Relaxed structures from a DFT study of a free-standing (10-10) film of 6 cation layers cut from wurtzite (P63mc) AlN; 2×1 cell, with 3 H2O taken up on each face per 31 Å² cell

They can include metastable forms, forms that only their symmetry keeps from distorting, and reference structures, such as a clean host or a free molecule. Many lattices were held, and may come from another functional. Learned potentials proposed many of the starting structures, and made any amorphous part.

A film (24 Al, 12 H, 24 N and 6 O atoms), relaxed in r2SCAN+rVV10:
66
Lattice="6.2034 0 0 0 4.9695 0 0 0 36.1" pbc="T T F"
H 0.987 2.489 6.994
N 0.977 2.473 8.007
H 0.609 1.563 8.294
H 1.946 2.538 8.314
H 2.444 4.79 8.454
H 4.088 4.614 8.632
H 0.302 3.926 8.722
N 3.187 4.537 9.091
O 0.039 4.788 9.151
Al 0.003 0.037 10.84
Al 3.104 0.02 10.816
O 6.2 1.851 11.147
O 3.093 1.835 11.17
N 1.551 4.391 11.749
N 4.657 4.392 11.748
Al 1.549 2.518 11.812
Al 4.644 2.518 11.804
Al 1.55 0.021 13.557
Al 4.651 0.022 13.556
N 1.546 1.921 13.591
N 4.651 1.921 13.588
Al 3.099 2.505 14.479
Al 6.2 2.506 14.48
N 3.101 4.403 14.456
N 6.202 4.404 14.457
Al 3.1 0.02 16.252
Al 6.201 0.02 16.252
N 3.099 1.916 16.267
N 6.201 1.917 16.267
N 1.549 4.401 17.148
N 4.651 4.401 17.148
Al 1.549 2.504 17.16
Al 4.65 2.504 17.16
Al 1.549 0.019 18.939
Al 4.651 0.019 18.938
N 1.548 1.916 18.951
N 4.65 1.916 18.951
Al 3.099 2.504 19.847
Al 6.201 2.504 19.847
N 3.1 4.401 19.831
N 6.201 4.4 19.832
Al 3.101 0.019 21.618
Al 6.201 0.018 21.62
N 3.099 1.918 21.642
N 6.2 1.917 21.642
Al 1.547 2.504 22.541
Al 4.649 2.504 22.543
N 1.551 4.403 22.507
N 4.65 4.404 22.511
Al 1.548 0.03 24.287
Al 4.656 0.03 24.294
N 1.546 1.903 24.35
N 4.643 1.904 24.351
O 0.004 4.316 24.928
O 3.101 4.332 24.951
Al 3.095 2.518 25.259
Al 6.197 2.501 25.282
O 3.059 2.3 26.948
N 6.114 2.049 27.008
H 2.796 1.437 27.377
H 5.213 2.126 27.467
H 0.654 2.301 27.644
H 1.152 0.05 27.786
H 2.489 4.044 27.806
N 2.121 4.954 28.093
H 2.11 0.001 29.106

A film (24 Al, 12 H, 24 N and 6 O atoms), relaxed in r2SCAN+rVV10:
66
Lattice="6.2034 0 0 0 4.9695 0 0 0 35.9" pbc="T T F"
H 5.2 2.445 6.98
N 5.218 2.427 7.994
H 5.59 1.516 8.275
H 4.25 2.487 8.306
H 3.759 4.744 8.426
H 2.115 4.572 8.614
H 5.899 3.883 8.705
N 3.019 4.502 9.069
O 6.168 4.747 9.128
Al 0.006 0.009 10.815
Al 3.109 4.964 10.792
O 0.014 1.824 11.121
O 3.121 1.809 11.144
N 1.556 4.367 11.724
N 4.662 4.366 11.725
Al 1.569 2.493 11.778
Al 4.665 2.493 11.786
Al 1.564 0.001 13.531
Al 4.665 0.001 13.533
N 1.564 1.9 13.562
N 4.669 1.9 13.566
N 0.013 4.385 14.432
N 3.114 4.384 14.431
Al 0.016 2.487 14.454
Al 3.116 2.485 14.453
Al 0.016 0.004 16.227
Al 3.116 0.003 16.226
N 0.016 1.9 16.242
N 3.116 1.9 16.241
Al 1.566 2.488 17.136
Al 4.668 2.488 17.133
N 1.566 4.385 17.124
N 4.667 4.385 17.121
Al 1.566 0.003 18.915
Al 4.668 0.004 18.912
N 1.567 1.9 18.927
N 4.669 1.9 18.923
Al 0.015 2.488 19.821
Al 3.121 2.488 19.82
N 0.014 4.384 19.807
N 3.119 4.384 19.807
Al 0.012 0.001 21.596
Al 3.12 0.001 21.595
N 0.013 1.899 21.615
N 3.123 1.899 21.614
Al 1.569 2.485 22.506
Al 4.669 2.485 22.523
N 1.566 4.383 22.476
N 4.666 4.386 22.496
Al 1.561 0.01 24.254
Al 4.664 0.007 24.285
N 1.572 1.882 24.301
N 4.668 1.884 24.341
O 0.018 4.301 24.916
O 3.103 4.31 24.928
Al 0.026 2.487 25.234
Al 3.107 2.497 25.251
O 0.135 2.128 26.904
N 2.952 2.177 27.017
H 1.085 2.117 27.186
H 3.306 1.285 27.36
H 3.361 2.912 27.589
H 5.462 0.501 27.687
H 5.466 3.832 27.805
N 4.884 4.662 27.927
H 4.686 4.735 28.92

A film (24 Al, 12 H, 24 N and 6 O atoms), relaxed in r2SCAN+rVV10:
66
Lattice="6.2034 0 0 0 4.9695 0 0 0 35.8" pbc="T T F"
H 4.625 2.251 7.005
N 4.428 2.178 7.998
H 3.846 1.348 8.119
H 3.85 2.987 8.238
H 5.954 0.427 8.335
H 6.008 3.769 8.562
H 2.027 4.602 8.737
N 0.161 4.66 8.905
O 2.978 4.612 9.018
Al 0.011 0.009 10.671
Al 3.092 0 10.688
O 0.015 1.823 10.994
O 3.101 1.814 11.007
Al 4.659 2.489 11.637
N 1.546 4.364 11.62
N 4.653 4.366 11.581
Al 1.557 2.493 11.668
N 1.554 1.895 13.445
N 4.658 1.898 13.426
Al 1.551 4.967 13.416
Al 4.655 4.967 13.399
Al 0.001 2.483 14.327
Al 3.108 2.482 14.325
N 3.107 4.381 14.306
N 6.2 4.381 14.308
Al 0 0 16.102
Al 3.106 0 16.101
N 0.002 1.896 16.115
N 3.106 1.896 16.114
Al 1.554 2.485 17.007
Al 4.655 2.485 17.008
N 1.553 4.382 16.996
N 4.655 4.381 16.998
Al 1.553 0 18.788
Al 4.654 0 18.787
N 1.553 1.897 18.799
N 4.655 1.896 18.797
Al 0.001 2.485 19.694
Al 3.106 2.485 19.694
N 0.001 4.381 19.681
N 3.105 4.381 19.681
N 3.109 1.896 21.488
N 6.202 1.896 21.489
Al 3.105 4.968 21.469
Al 6.201 4.967 21.47
Al 1.555 2.482 22.38
Al 4.655 2.482 22.397
N 1.552 4.38 22.351
N 4.652 4.383 22.369
Al 1.548 0.008 24.129
Al 4.65 0.005 24.158
N 1.559 1.879 24.176
N 4.655 1.882 24.214
O 0.004 4.299 24.789
O 3.09 4.308 24.801
Al 0.013 2.486 25.109
Al 3.094 2.494 25.125
O 0.126 2.128 26.779
N 2.943 2.177 26.891
H 1.076 2.118 27.06
H 3.299 1.286 27.235
H 3.352 2.913 27.461
H 5.456 0.503 27.562
H 5.46 3.834 27.68
N 4.878 4.664 27.802
H 4.681 4.737 28.795
